Relaxed structures from a DFT study of a vacancy of O at the 180° domain wall on (100) in polar orthorhombic (Pca21) HfO2

They can include metastable forms and reference structures, such as a clean host or a free molecule. Learned potentials proposed many of the starting structures, and made any amorphous part.

The defect with the wall at one place (Hf64O127, charge +2), relaxed in r2SCAN+rVV10:
191
Lattice="5.0433 5.0175 0 -5.0433 5.0175 0 -0.0796 -0.0986 41.7542" pbc="T T T"
Hf 0.101 4.907 0.194
Hf 0.101 9.921 0.195
O -2.806 5.753 0.597
O 2.232 5.754 0.597
O -1.235 3.393 1.241
O -1.235 8.412 1.243
O 1.282 3.568 1.352
O 1.282 8.586 1.354
O -0.484 0.777 1.93
O -0.483 5.794 1.933
Hf -2.41 4.87 2.454
Hf 2.631 4.87 2.454
Hf 0.066 2.546 2.796
Hf 0.066 7.563 2.797
O -3.089 6.608 3.231
O 1.954 6.609 3.231
O -1.174 3.927 3.845
O 3.869 3.927 3.845
O -3.703 3.909 3.972
O 1.34 3.909 3.971
O -0.601 1.567 4.52
O -0.601 6.585 4.52
Hf -2.445 2.547 5.052
Hf -2.445 7.565 5.051
Hf 0.079 4.874 5.399
Hf 0.079 9.891 5.399
O -3.123 5.849 5.876
O 1.92 5.849 5.876
O -1.187 3.501 6.442
O -1.187 8.518 6.442
O 1.333 3.505 6.59
O 1.333 8.523 6.591
O -0.604 0.834 7.143
O -0.604 5.852 7.143
Hf -2.45 4.877 7.659
Hf 2.593 4.877 7.659
Hf 0.072 2.547 8.004
Hf 0.072 7.564 8.004
O -3.126 6.593 8.498
O 1.917 6.593 8.498
O -1.194 3.919 9.055
O 3.849 3.919 9.055
O -3.718 3.924 9.197
O 1.326 3.924 9.197
O -0.599 1.583 9.78
O -0.599 6.6 9.78
Hf -2.457 2.552 10.264
Hf -2.457 7.569 10.264
Hf 0.07 4.875 10.606
Hf 0.07 9.893 10.607
O -3.106 5.829 11.094
O 1.937 5.829 11.094
O -1.211 3.531 11.676
O -1.211 8.549 11.676
O 1.309 3.484 11.784
O 1.309 8.502 11.784
O -0.516 0.792 12.451
O -0.516 5.81 12.451
Hf -2.472 4.895 12.861
Hf 2.571 4.895 12.861
Hf 0.081 2.572 13.192
Hf 0.08 7.59 13.192
O -2.841 6.736 13.599
O 2.202 6.736 13.599
O -1.315 3.801 14.346
O 3.728 3.802 14.346
O -3.836 4.136 14.342
O 1.207 4.136 14.341
O 0.217 1.725 15.091
O 0.216 6.743 15.091
Hf 2.325 2.579 15.458
Hf 2.325 7.597 15.458
Hf -0.156 4.899 15.788
Hf 4.887 4.899 15.788
O -2.112 5.823 16.244
O 2.931 5.824 16.244
O 1.107 3.498 16.9
O 1.106 8.516 16.901
O -1.419 3.538 17.015
O -1.419 8.556 17.016
O 0.476 0.821 17.599
O 0.476 5.838 17.598
Hf -2.698 4.894 18.043
Hf 2.345 4.894 18.043
Hf -0.168 2.567 18.385
Hf -0.168 7.585 18.387
O -2.024 6.609 18.918
O 3.02 6.609 18.92
O -3.949 3.936 19.491
O 1.094 3.934 19.486
O -1.43 3.938 19.634
O 3.613 3.937 19.639
O 0.504 1.594 20.197
O 0.505 6.612 20.196
Hf 2.346 2.561 20.648
Hf 2.348 7.58 20.648
Hf -0.168 4.892 20.992
Hf 4.875 4.893 20.994
O -2.009 5.879 21.558
O 3.035 5.881 21.561
O 1.091 3.531 22.093
O 1.092 8.548 22.103
O -1.432 3.515 22.25
O -1.434 8.541 22.259
O 0.51 0.852 22.819
O 0.509 5.877 22.815
Hf -2.692 4.903 23.258
Hf 2.345 4.9 23.258
Hf -0.171 2.567 23.603
Hf -0.17 7.597 23.602
O -2.004 6.602 24.187
O 3.039 6.587 24.201
O -3.953 3.939 24.732
O 1.088 3.924 24.695
O -1.437 3.948 24.847
O 3.614 3.951 24.896
O 0.518 6.622 25.431
O 0.495 1.588 25.47
Hf 2.348 2.559 25.878
Hf 2.342 7.581 25.859
Hf -0.174 4.916 26.181
Hf 4.869 4.88 26.251
O -1.996 5.904 26.819
O 3.06 5.908 26.883
O 1.083 3.566 27.281
O -1.467 3.55 27.405
O 1.079 8.535 27.369
O -1.449 8.539 27.518
O 0.513 5.827 28.07
O 0.546 0.864 28.155
Hf -2.68 4.918 28.524
Hf 2.339 4.866 28.53
Hf -0.259 2.611 28.67
Hf -0.162 7.566 28.855
O 3.213 6.506 29.485
O -1.999 6.568 29.47
O 1.068 3.542 29.97
O -1.411 3.906 30.036
O -3.95 3.968 30.012
O 3.613 3.893 30.119
O 0.642 6.52 30.582
Hf -2.622 2.521 31.157
Hf 2.503 2.556 31.243
Hf -0.107 4.844 31.474
Hf -0.163 9.722 31.578
O -1.886 5.83 31.985
O 3.141 5.837 32.021
O 1.187 3.525 32.524
O 1.152 8.474 32.593
O -1.354 3.485 32.657
O -1.336 8.496 32.705
O 0.69 0.987 32.896
O 0.573 5.832 33.22
Hf -2.589 4.852 33.772
Hf 2.393 4.896 33.817
Hf -0.091 2.546 34.111
Hf -0.081 7.51 34.184
O -1.938 6.574 34.583
O 3.124 6.588 34.588
O -3.884 3.934 35.132
O 1.149 3.902 35.149
O -1.348 3.912 35.266
O 3.678 3.898 35.288
O 0.594 1.509 35.749
O 0.613 6.557 35.848
Hf 2.413 2.537 36.398
Hf -2.609 2.556 36.408
Hf -0.11 9.884 36.749
Hf -0.107 4.865 36.764
O -1.951 5.835 37.196
O 3.094 5.847 37.2
O 1.145 3.484 37.751
O 1.15 8.511 37.753
O -1.374 3.492 37.883
O -1.378 8.507 37.881
O 0.54 0.82 38.462
O 0.533 5.821 38.489
Hf -2.618 4.862 39.013
Hf 2.428 4.858 39.013
Hf -0.152 2.536 39.356
Hf -0.154 7.554 39.351
O -2.092 6.648 39.786
O 2.954 6.645 39.788
O -3.831 3.829 40.374
O 1.215 3.827 40.377
O -1.306 4.026 40.477
O 3.737 4.027 40.478
O 0.226 1.635 41.125
O 0.218 6.66 41.13
Hf -2.657 2.491 41.616
Hf 2.39 2.49 41.617

The defect with the wall at one place (Hf64O127, charge +2), relaxed in r2SCAN+rVV10:
191
Lattice="5.0433 5.0175 0 -5.0433 5.0175 0 -0.0796 -0.0986 41.7542" pbc="T T T"
Hf -4.926 4.939 0.143
Hf 0.117 4.939 0.143
O -2.756 5.792 0.615
O 2.285 5.792 0.615
O -1.22 3.41 1.262
O -1.22 8.428 1.264
O 1.302 3.605 1.365
O 1.302 8.624 1.367
O -0.44 0.791 1.957
O -0.439 5.809 1.957
Hf -2.372 4.896 2.405
Hf 2.671 4.896 2.405
Hf 0.096 2.575 2.744
Hf 0.096 7.592 2.746
O -3.053 6.627 3.261
O 1.992 6.628 3.26
O -1.139 3.946 3.857
O 3.904 3.947 3.861
O -3.665 3.938 3.993
O 1.378 3.939 3.988
O -0.557 1.597 4.549
O -0.558 6.615 4.548
Hf -2.402 2.565 5.002
Hf -2.403 7.583 5.002
Hf -4.924 4.896 5.353
Hf 0.119 4.894 5.351
O -3.085 5.884 5.915
O 1.958 5.882 5.912
O -1.143 3.533 6.452
O -1.144 8.55 6.462
O 1.38 3.518 6.607
O 1.382 8.545 6.617
O -0.561 0.855 7.176
O -0.56 5.88 7.172
Hf -2.396 4.904 7.614
Hf 2.641 4.906 7.615
Hf 0.117 2.571 7.96
Hf 0.117 7.601 7.96
O 1.952 6.605 8.543
O -3.091 6.59 8.558
O -1.141 3.928 9.053
O 3.899 3.944 9.09
O 1.384 3.952 9.205
O -3.667 3.954 9.254
O -0.548 1.592 9.828
O -0.571 6.626 9.789
Hf -2.401 2.562 10.236
Hf -2.396 7.584 10.216
Hf 0.12 4.919 10.538
Hf -4.923 4.883 10.609
O -3.114 5.911 11.241
O 1.941 5.908 11.177
O -1.137 3.568 11.639
O -1.133 8.538 11.727
O 1.413 3.554 11.763
O 1.395 8.542 11.877
O -0.567 5.83 12.428
O -0.601 0.867 12.512
Hf -2.393 4.869 12.888
Hf 2.626 4.921 12.882
Hf 0.203 2.615 13.027
Hf 0.108 7.569 13.213
O -3.27 6.508 13.844
O 1.944 6.569 13.829
O -1.123 3.545 14.329
O 1.355 3.908 14.394
O 3.895 3.971 14.37
O -3.668 3.895 14.479
O -0.7 6.523 14.94
Hf -2.477 7.541 15.515
Hf -2.558 2.558 15.603
Hf 0.05 4.846 15.831
Hf 0.108 9.725 15.935
O 1.826 5.833 16.345
O -3.198 5.841 16.381
O -1.244 3.53 16.882
O 1.297 3.488 17.016
O -1.209 8.478 16.951
O 1.28 8.5 17.065
O -0.749 0.992 17.25
O -0.632 5.836 17.578
Hf 2.531 4.855 18.129
Hf -2.449 4.901 18.176
Hf 0.031 2.548 18.468
Hf 0.021 7.513 18.541
O -3.185 6.59 18.946
O 1.878 6.576 18.941
O -1.208 3.905 19.508
O 3.826 3.937 19.49
O -3.736 3.898 19.649
O 1.29 3.913 19.625
O -0.654 1.511 20.103
O -0.674 6.559 20.202
Hf -2.475 2.538 20.757
Hf 2.547 2.557 20.768
Hf 0.052 4.867 21.118
Hf 0.055 9.886 21.103
O 1.893 5.836 21.548
O -3.152 5.847 21.552
O -1.203 3.483 22.107
O -1.208 8.51 22.108
O 1.309 3.501 22.254
O 1.313 8.517 22.253
O -0.618 0.837 22.804
O -0.61 5.838 22.83
Hf -2.465 4.863 23.372
Hf 2.582 4.867 23.372
Hf 0.07 2.534 23.721
Hf 0.072 7.553 23.715
O -3.102 6.612 24.146
O 1.945 6.615 24.145
O -1.204 3.895 24.728
O 3.841 3.897 24.724
O -3.729 3.932 24.845
O 1.315 3.932 24.843
O -0.506 1.604 25.496
O -0.504 6.627 25.501
Hf -2.46 2.536 25.972
Hf -2.459 7.552 25.97
Hf -4.936 4.852 26.304
Hf 0.109 4.855 26.302
O -2.828 5.706 26.653
O 2.217 5.706 26.651
O 1.228 3.298 27.403
O -1.292 3.631 27.395
O 1.228 8.316 27.405
O -1.292 8.647 27.396
O 0.23 0.698 28.145
O 0.234 5.715 28.145
Hf -2.677 4.864 28.568
Hf 2.367 4.863 28.567
Hf -0.128 2.541 28.899
Hf -0.127 7.557 28.901
O -2.082 6.645 29.288
O 2.959 6.646 29.287
O -3.903 3.953 29.962
O 1.141 3.953 29.962
O -1.383 3.904 30.067
O 3.661 3.904 30.067
O 0.515 1.606 30.646
O 0.515 6.623 30.647
Hf -2.659 2.561 31.154
Hf 2.384 2.56 31.153
Hf -0.13 4.883 31.496
Hf 4.913 4.884 31.496
O -1.986 5.851 31.958
O 3.057 5.852 31.958
O 1.135 3.51 32.548
O 1.135 8.527 32.548
O -1.387 3.517 32.689
O -1.387 8.535 32.689
O 0.549 0.842 33.241
O 0.548 5.859 33.241
Hf -2.648 4.887 33.756
Hf 2.395 4.887 33.756
Hf -0.124 2.557 34.101
Hf -0.124 7.574 34.101
O -1.967 6.601 34.595
O 3.076 6.601 34.595
O -3.902 3.93 35.154
O 1.141 3.93 35.154
O -1.38 3.932 35.303
O 3.663 3.932 35.303
O 0.558 1.583 35.862
O 0.559 6.601 35.862
Hf -2.643 2.56 36.361
Hf 2.401 2.56 36.361
Hf -0.116 4.887 36.708
Hf 4.927 4.887 36.708
O -1.958 5.865 37.219
O 3.085 5.866 37.219
O 1.147 3.524 37.772
O 1.147 8.542 37.772
O -1.38 3.507 37.9
O -1.381 8.525 37.9
O 0.536 0.826 38.508
O 0.536 5.844 38.508
Hf -2.616 4.887 38.963
Hf 2.427 4.887 38.964
Hf -0.139 2.563 39.305
Hf -0.139 7.581 39.305
O -2.065 6.659 39.808
O 2.979 6.659 39.808
O -3.824 3.861 40.391
O 1.219 3.861 40.391
O -1.306 4.041 40.5
O 3.738 4.041 40.501
O 0.263 1.675 41.145
O 0.262 6.693 41.145
Hf -2.637 2.526 41.565
Hf 2.407 2.526 41.565

The defect with the wall at one place (Hf64O127, charge +2), relaxed in r2SCAN+rVV10:
191
Lattice="5.0433 5.0175 0 -5.0433 5.0175 0 -0.0796 -0.0986 41.7542" pbc="T T T"
Hf 0.076 4.922 0.162
Hf 0.076 9.939 0.162
O -2.813 5.77 0.609
O 2.23 5.77 0.609
O -1.264 3.397 1.257
O -1.264 8.415 1.258
O 1.256 3.586 1.363
O 1.256 8.603 1.364
O -0.495 0.778 1.95
O -0.495 5.795 1.95
Hf -2.428 4.88 2.422
Hf 2.616 4.88 2.422
Hf 0.043 2.558 2.762
Hf 0.043 7.575 2.762
O -3.108 6.614 3.249
O 1.935 6.614 3.249
O -1.197 3.931 3.855
O 3.846 3.931 3.855
O -3.725 3.921 3.984
O 1.319 3.921 3.983
O -0.618 1.58 4.54
O -0.618 6.598 4.54
Hf -2.466 2.55 5.018
Hf -2.466 7.568 5.018
Hf 0.056 4.878 5.366
Hf 0.056 9.895 5.367
O -3.146 5.861 5.896
O 1.897 5.861 5.897
O -1.212 3.513 6.452
O -1.212 8.53 6.454
O 1.311 3.507 6.6
O 1.311 8.525 6.602
O -0.625 0.838 7.165
O -0.625 5.855 7.165
Hf -2.472 4.888 7.626
Hf 2.571 4.888 7.626
Hf 0.045 2.559 7.971
Hf 0.047 7.575 7.974
O -3.153 6.596 8.519
O 1.893 6.597 8.52
O -1.22 3.921 9.068
O 3.823 3.921 9.071
O -3.741 3.935 9.209
O 1.3 3.938 9.205
O -0.622 1.593 9.804
O -0.622 6.61 9.806
Hf -2.48 2.555 10.234
Hf 2.56 2.553 10.232
Hf 0.042 4.875 10.578
Hf 0.045 9.897 10.577
O -3.131 5.836 11.112
O 1.906 5.841 11.117
O -1.237 3.542 11.693
O -1.238 8.555 11.698
O 1.28 3.48 11.789
O 1.284 8.505 11.802
O -0.537 0.791 12.474
O -0.547 5.821 12.485
Hf -2.499 4.906 12.838
Hf 2.546 4.898 12.829
Hf 0.043 2.576 13.173
Hf 0.042 7.608 13.165
O -2.876 6.744 13.621
O 2.189 6.731 13.624
O -1.342 3.809 14.35
O 1.181 4.151 14.332
O 3.707 3.827 14.385
O -3.858 4.147 14.377
O 0.182 1.725 15.143
O 0.202 6.778 15.118
Hf 2.299 2.593 15.439
Hf 2.281 7.602 15.432
Hf -0.179 4.929 15.733
Hf 4.865 4.892 15.807
O -2.135 5.862 16.277
O 2.92 5.853 16.344
O 1.081 3.543 16.858
O -1.47 3.577 16.946
O 1.081 8.515 16.956
O -1.448 8.56 17.06
O 0.443 5.792 17.64
O 0.486 0.84 17.724
Hf -2.701 4.923 18.064
Hf 2.313 4.862 18.071
Hf -0.274 2.622 18.21
Hf -0.174 7.571 18.4
O 3.146 6.534 18.978
O -2.032 6.584 18.988
O 1.056 3.55 19.521
O -1.418 3.908 19.578
O -3.953 3.979 19.566
O 3.607 3.9 19.66
O 0.616 6.538 20.134
Hf 2.409 7.545 20.692
Hf 2.498 2.561 20.781
Hf -0.112 4.845 21.013
Hf -0.163 9.723 21.121
O -1.891 5.834 21.519
O 3.143 5.845 21.545
O 1.187 3.526 22.066
O 1.152 8.475 22.139
O -1.355 3.491 22.199
O -1.339 8.501 22.248
O 0.69 0.988 22.436
O 0.577 5.833 22.757
Hf -2.588 4.856 23.311
Hf 2.393 4.901 23.355
Hf -0.085 2.549 23.648
Hf -0.075 7.512 23.723
O -1.927 6.572 24.123
O 3.135 6.586 24.124
O -3.879 3.937 24.673
O 1.156 3.906 24.688
O -1.344 3.909 24.811
O 3.682 3.895 24.835
O 0.609 1.509 25.276
O 0.632 6.555 25.375
Hf 2.423 2.536 25.94
Hf -2.598 2.556 25.951
Hf -0.099 4.868 26.299
Hf -0.102 9.887 26.283
O -1.929 5.844 26.736
O 3.116 5.856 26.739
O 1.153 3.482 27.287
O 1.158 8.508 27.289
O -1.36 3.508 27.449
O -1.364 8.524 27.448
O 0.596 0.851 27.958
O 0.588 5.851 27.985
Hf -2.627 4.87 28.557
Hf 2.419 4.866 28.557
Hf -0.108 2.531 28.903
Hf -0.11 7.55 28.898
O -1.946 6.581 29.357
O 3.101 6.578 29.358
O -3.897 3.917 29.904
O 1.149 3.914 29.907
O -1.373 3.904 30.068
O 3.671 3.904 30.07
O 0.579 1.55 30.597
O 0.576 6.573 30.602
Hf -2.637 2.544 31.167
Hf 2.408 2.545 31.168
Hf -0.121 4.877 31.509
Hf -0.121 9.893 31.51
O -1.956 5.849 31.978
O 3.087 5.85 31.978
O 1.137 3.499 32.526
O 1.138 8.517 32.526
O -1.383 3.506 32.688
O -1.383 8.524 32.688
O 0.563 0.841 33.224
O 0.563 5.857 33.226
Hf -2.646 4.871 33.775
Hf 2.397 4.872 33.775
Hf -0.132 2.539 34.118
Hf -0.131 7.556 34.118
O -1.969 6.585 34.597
O 3.074 6.586 34.597
O -3.915 3.916 35.145
O 1.128 3.916 35.145
O -1.392 3.915 35.302
O 3.651 3.915 35.302
O 0.548 1.563 35.854
O 0.548 6.581 35.854
Hf -2.658 2.548 36.38
Hf 2.385 2.548 36.38
Hf -0.137 4.877 36.728
Hf 4.906 4.877 36.728
O -1.981 5.849 37.217
O 3.062 5.849 37.217
O 1.121 3.508 37.767
O 1.121 8.526 37.767
O -1.406 3.496 37.898
O -1.406 8.514 37.898
O 0.507 0.814 38.503
O 0.508 5.831 38.503
Hf -2.646 4.87 38.984
Hf 2.398 4.87 38.984
Hf -0.175 2.547 39.324
Hf -0.175 7.565 39.324
O -2.105 6.649 39.804
O 2.938 6.648 39.804
O -3.86 3.843 40.388
O 1.184 3.843 40.388
O -1.34 4.029 40.496
O 3.704 4.029 40.496
O 0.214 1.658 41.143
O 0.214 6.676 41.143
Hf -2.679 2.507 41.584
Hf 2.364 2.507 41.584

The defect with the wall at one place (Hf64O127, charge +2), relaxed in r2SCAN+rVV10:
191
Lattice="5.0433 5.0175 0 -5.0433 5.0175 0 -0.0796 -0.0986 41.7542" pbc="T T T"
Hf 0.078 4.925 0.163
Hf 0.078 9.942 0.163
O -2.81 5.775 0.61
O 2.233 5.775 0.61
O -1.261 3.402 1.258
O -1.261 8.42 1.258
O 1.259 3.59 1.365
O 1.259 8.608 1.365
O -0.492 0.783 1.95
O -0.492 5.8 1.951
Hf -2.424 4.886 2.423
Hf 2.619 4.886 2.423
Hf 0.047 2.563 2.763
Hf 0.046 7.581 2.763
O -3.105 6.62 3.251
O 1.938 6.62 3.251
O -1.193 3.938 3.855
O 3.85 3.938 3.855
O -3.72 3.927 3.986
O 1.323 3.927 3.986
O -0.616 1.587 4.539
O -0.616 6.604 4.539
Hf -2.461 2.558 5.019
Hf -2.461 7.576 5.019
Hf 0.061 4.887 5.367
Hf 0.06 9.904 5.367
O -3.145 5.872 5.899
O 1.898 5.872 5.9
O -1.207 3.523 6.452
O -1.207 8.54 6.453
O 1.317 3.519 6.606
O 1.317 8.537 6.607
O -0.625 0.85 7.161
O -0.625 5.868 7.161
Hf -2.466 4.899 7.628
Hf 2.577 4.899 7.629
Hf 0.049 2.568 7.972
Hf 0.05 7.585 7.974
O -3.156 6.601 8.527
O 1.889 6.602 8.527
O -1.214 3.932 9.067
O 3.829 3.933 9.07
O -3.736 3.943 9.223
O 1.307 3.945 9.218
O -0.631 1.594 9.789
O -0.632 6.613 9.788
Hf -2.475 2.564 10.238
Hf 2.566 2.563 10.235
Hf 0.044 4.894 10.582
Hf 0.047 9.913 10.582
O -3.157 5.875 11.145
O 1.886 5.876 11.146
O -1.222 3.539 11.684
O -1.224 8.556 11.691
O 1.297 3.512 11.82
O 1.299 8.536 11.835
O -0.625 0.849 12.437
O -0.625 5.87 12.436
Hf -2.482 4.903 12.85
Hf 2.562 4.9 12.843
Hf 0.045 2.582 13.188
Hf 0.034 7.612 13.192
O -3.136 6.636 13.74
O 1.891 6.626 13.745
O -1.237 3.905 14.299
O 3.813 3.936 14.329
O -3.769 3.976 14.432
O 1.291 3.977 14.387
O -0.55 6.683 15.119
O -0.547 1.649 15.161
Hf -2.519 2.543 15.446
Hf 2.544 2.561 15.445
Hf 0.064 4.897 15.746
Hf 0.059 9.895 15.826
O 2.169 5.733 16.27
O -2.922 5.756 16.253
O 1.171 3.33 16.907
O -1.376 3.705 16.907
O 3.7 3.675 17.018
O 1.175 8.322 17.003
O 0.187 5.65 17.754
O 0.274 0.747 17.908
Hf 2.257 4.824 18.091
Hf -2.758 4.902 18.099
Hf -0.274 2.636 18.224
Hf -0.161 7.534 18.403
O -2.121 6.612 18.934
O 2.964 6.595 18.852
O 1.055 3.593 19.539
O -1.417 3.863 19.601
O 3.619 3.877 19.646
O -3.939 3.962 19.588
O 0.55 6.559 20.169
Hf 2.385 7.528 20.684
Hf 2.498 2.558 20.77
Hf -0.128 4.829 21.021
Hf -0.159 9.702 21.114
O -1.926 5.816 21.496
O 3.139 5.826 21.493
O 1.181 3.498 22.065
O 1.149 8.455 22.145
O -1.364 3.485 22.207
O -1.343 8.49 22.244
O 0.663 0.957 22.459
O 0.572 5.814 22.759
Hf -2.601 4.843 23.311
Hf 2.39 4.882 23.348
Hf -0.093 2.537 23.647
Hf -0.078 7.499 23.722
O -1.932 6.56 24.117
O 3.123 6.571 24.11
O -3.884 3.926 24.676
O 1.155 3.898 24.684
O -1.349 3.893 24.815
O 3.678 3.882 24.831
O 0.601 1.503 25.281
O 0.624 6.546 25.376
Hf 2.418 2.526 25.938
Hf -2.603 2.545 25.95
Hf -0.104 4.857 26.297
Hf -0.106 9.877 26.282
O -1.934 5.835 26.734
O 3.111 5.845 26.735
O 1.15 3.473 27.286
O 1.156 8.498 27.289
O -1.364 3.498 27.45
O -1.368 8.514 27.447
O 0.591 0.841 27.958
O 0.583 5.842 27.985
Hf -2.63 4.862 28.557
Hf 2.416 4.858 28.556
Hf -0.111 2.523 28.903
Hf -0.113 7.542 28.898
O -1.949 6.573 29.357
O 3.097 6.57 29.357
O -3.9 3.909 29.905
O 1.146 3.907 29.907
O -1.375 3.896 30.069
O 3.669 3.896 30.069
O 0.577 1.543 30.597
O 0.574 6.566 30.602
Hf -2.64 2.539 31.167
Hf 2.405 2.539 31.168
Hf -0.123 4.871 31.509
Hf -0.123 9.887 31.51
O -1.957 5.844 31.978
O 3.086 5.844 31.978
O 1.136 3.494 32.526
O 1.136 8.512 32.527
O -1.385 3.502 32.688
O -1.385 8.519 32.689
O 0.562 0.836 33.225
O 0.561 5.853 33.226
Hf -2.647 4.868 33.776
Hf 2.396 4.868 33.776
Hf -0.132 2.535 34.118
Hf -0.132 7.552 34.119
O -1.97 6.582 34.598
O 3.073 6.582 34.598
O -3.915 3.913 35.145
O 1.128 3.913 35.145
O -1.392 3.912 35.303
O 3.651 3.912 35.303
O 0.548 1.561 35.855
O 0.549 6.579 35.855
Hf -2.659 2.547 36.381
Hf 2.385 2.547 36.381
Hf -0.137 4.875 36.728
Hf 4.906 4.875 36.728
O -1.981 5.849 37.217
O 3.063 5.849 37.217
O 1.122 3.508 37.768
O 1.122 8.526 37.768
O -1.406 3.496 37.9
O -1.406 8.513 37.9
O 0.508 0.814 38.504
O 0.508 5.832 38.505
Hf -2.645 4.872 38.985
Hf 2.398 4.872 38.985
Hf -0.173 2.548 39.325
Hf -0.173 7.565 39.325
O -2.104 6.65 39.805
O 2.939 6.65 39.805
O -3.858 3.845 40.389
O 1.185 3.845 40.389
O -1.338 4.031 40.497
O 3.705 4.031 40.497
O 0.215 1.661 41.145
O 0.215 6.678 41.145
Hf -2.676 2.511 41.585
Hf 2.367 2.511 41.585

The defect with the wall at one place (Hf64O127, charge +2), relaxed in r2SCAN+rVV10:
191
Lattice="5.0433 5.0175 0 -5.0433 5.0175 0 -0.0796 -0.0986 41.7542" pbc="T T T"
Hf 0.081 4.924 0.161
Hf 0.082 9.942 0.161
O -2.809 5.774 0.608
O 2.234 5.774 0.608
O -1.259 3.402 1.256
O -1.259 8.42 1.256
O 1.261 3.59 1.363
O 1.262 8.607 1.363
O -0.491 0.783 1.948
O -0.491 5.8 1.948
Hf -2.423 4.886 2.421
Hf 2.62 4.886 2.421
Hf 0.047 2.563 2.761
Hf 0.047 7.581 2.761
O -3.106 6.62 3.249
O 1.938 6.62 3.249
O -1.193 3.938 3.852
O 3.85 3.938 3.852
O -3.721 3.927 3.985
O 1.323 3.927 3.985
O -0.618 1.587 4.536
O -0.618 6.604 4.536
Hf -2.462 2.559 5.017
Hf -2.462 7.576 5.017
Hf 0.058 4.887 5.365
Hf 0.058 9.904 5.365
O -3.15 5.875 5.899
O 1.893 5.875 5.898
O -1.21 3.524 6.449
O -1.21 8.542 6.449
O 1.313 3.522 6.608
O 1.313 8.539 6.608
O -0.632 0.853 7.156
O -0.632 5.87 7.156
Hf -2.471 4.901 7.627
Hf 2.572 4.902 7.627
Hf 0.043 2.569 7.97
Hf 0.043 7.586 7.971
O -3.167 6.599 8.529
O 1.878 6.6 8.528
O -1.221 3.933 9.063
O 3.822 3.933 9.063
O -3.742 3.943 9.227
O 1.301 3.943 9.226
O -0.648 1.593 9.778
O -0.648 6.609 9.778
Hf -2.483 2.565 10.237
Hf 2.559 2.565 10.237
Hf 0.031 4.896 10.58
Hf 0.032 9.915 10.579
O -3.183 5.892 11.158
O 1.861 5.889 11.151
O -1.234 3.543 11.682
O -1.234 8.561 11.681
O 1.289 3.522 11.846
O 1.289 8.544 11.846
O -0.658 0.864 12.408
O -0.659 5.886 12.408
Hf -2.496 4.912 12.849
Hf 2.546 4.913 12.845
Hf 0.021 2.578 13.194
Hf 0.021 7.604 13.189
O -3.194 6.598 13.8
O 1.852 6.611 13.774
O -1.244 3.931 14.293
O 3.8 3.938 14.297
O 1.274 3.965 14.446
O -3.764 3.968 14.463
O -0.665 1.608 15.07
O -0.665 6.622 15.055
Hf -2.513 2.568 15.461
Hf 2.548 2.587 15.461
Hf 0.016 4.903 15.784
Hf 0.022 9.914 15.822
O 1.805 5.894 16.398
O -3.207 5.941 16.485
O -1.261 3.599 16.902
O -1.232 8.584 16.904
O 1.288 3.528 17.012
O 1.297 8.558 17.027
O -0.603 0.821 17.779
O -0.735 5.853 17.825
Hf -2.569 4.905 18.12
Hf 2.56 4.906 18.096
Hf 0.033 2.656 18.304
Hf 0.136 7.549 18.4
O 2.115 6.726 18.822
O -3.442 6.571 19.212
O -1.316 8.681 19.524
O -1.275 3.607 19.621
O -3.822 4.068 19.612
O 1.207 4.1 19.564
O 0.237 6.753 20.354
Hf 2.317 7.514 20.728
Hf 2.465 2.579 20.755
Hf -0.116 4.876 21.032
Hf -0.093 9.71 21.085
O 3.209 5.817 21.3
O -2 5.785 21.421
O 1.184 3.444 22.061
O -1.348 3.523 22.235
O -1.317 8.54 22.247
O 1.171 8.459 22.176
O 0.624 0.892 22.544
O 0.651 5.814 22.746
Hf -2.601 4.846 23.313
Hf 2.426 4.843 23.346
Hf -0.088 2.526 23.642
Hf -0.061 7.506 23.711
O -1.908 6.562 24.089
O 3.13 6.554 24.069
O -3.867 3.918 24.687
O 1.182 3.897 24.67
O -1.336 3.875 24.831
O 3.7 3.87 24.841
O 0.615 1.511 25.299
O 0.632 6.542 25.368
Hf -2.594 2.539 25.948
Hf 2.434 2.52 25.939
Hf -0.089 4.852 26.292
Hf -0.085 9.875 26.284
O -1.92 5.829 26.727
O 3.126 5.838 26.725
O 1.168 3.47 27.281
O 1.174 8.491 27.291
O -1.349 3.494 27.454
O -1.351 8.511 27.45
O 0.607 0.833 27.964
O 0.597 5.837 27.981
Hf -2.613 4.854 28.558
Hf 2.431 4.853 28.553
Hf -0.097 2.518 28.901
Hf -0.098 7.537 28.897
O -1.934 6.568 29.356
O 3.111 6.565 29.355
O -3.885 3.905 29.905
O 1.161 3.902 29.903
O -1.36 3.89 30.07
O 3.683 3.892 30.069
O 0.59 1.54 30.599
O 0.589 6.561 30.601
Hf -2.626 2.534 31.167
Hf 2.418 2.535 31.166
Hf -0.11 4.867 31.508
Hf -0.11 9.883 31.509
O -1.945 5.84 31.977
O 3.098 5.84 31.977
O 1.148 3.491 32.524
O 1.148 8.508 32.526
O -1.373 3.498 32.688
O -1.373 8.515 32.688
O 0.573 0.833 33.225
O 0.572 5.85 33.225
Hf -2.636 4.865 33.775
Hf 2.407 4.865 33.775
Hf -0.122 2.532 34.117
Hf -0.122 7.549 34.118
O -1.96 6.58 34.598
O 3.083 6.579 34.598
O -3.906 3.91 35.144
O 1.137 3.91 35.144
O -1.383 3.909 35.302
O 3.661 3.909 35.302
O 0.557 1.559 35.854
O 0.557 6.576 35.855
Hf -2.65 2.545 36.38
Hf 2.393 2.545 36.38
Hf -0.13 4.873 36.727
Hf 4.914 4.873 36.727
O -1.973 5.846 37.216
O 3.07 5.846 37.216
O 1.129 3.506 37.766
O 1.129 8.524 37.766
O -1.399 3.494 37.898
O -1.399 8.511 37.898
O 0.514 0.812 38.503
O 0.514 5.83 38.503
Hf -2.639 4.87 38.983
Hf 2.404 4.87 38.983
Hf -0.168 2.546 39.323
Hf -0.168 7.564 39.323
O -2.1 6.649 39.803
O 2.944 6.649 39.803
O -3.853 3.844 40.388
O 1.19 3.844 40.388
O -1.333 4.03 40.495
O 3.71 4.03 40.495
O 0.219 1.66 41.143
O 0.219 6.678 41.143
Hf -2.673 2.51 41.583
Hf 2.371 2.51 41.583
